Relaxed crystal structures

CaMgGe (P4/nmm), relaxed in r2SCAN:
{"group": "P4/nmm", "origin": 2, "cell": {"a": 4.4, "c": 7.309}, "sites": [["Mg", "2a", 0.75, 0.25, 0], ["Ca", "2c", 0.25, 0.25, 0.6541], ["Ge", "2c", 0.25, 0.25, 0.2332]]}

CaMgSn (P4/nmm), relaxed in r2SCAN:
{"group": "P4/nmm", "origin": 2, "cell": {"a": 4.626, "c": 7.706}, "sites": [["Mg", "2a", 0.75, 0.25, 0], ["Ca", "2c", 0.25, 0.25, 0.6602], ["Sn", "2c", 0.25, 0.25, 0.2389]]}

LaMg2Si2H (P4/mmm), relaxed in r2SCAN:
{"group": "P4/mmm", "cell": {"a": 4.34, "c": 5.738}, "sites": [["La", "1a", 0, 0, 0], ["Mg", "2e", 0, 0.5, 0.5], ["Si", "2h", 0.5, 0.5, 0.204], ["H", "1b", 0, 0, 0.5]]}

Ca2Mg2GeSi (P4mm), relaxed in r2SCAN:
{"group": "P4mm", "cell": {"a": 4.391, "c": 7.294}, "sites": [["Mg", "2c", 0.5, 0, 0], ["Si", "1a", 0, 0, 0.2298], ["Ca", "1a", 0, 0, 0.6531], ["Ge", "1b", 0.5, 0.5, 0.7659], ["Ca", "1b", 0.5, 0.5, 0.3446]]}
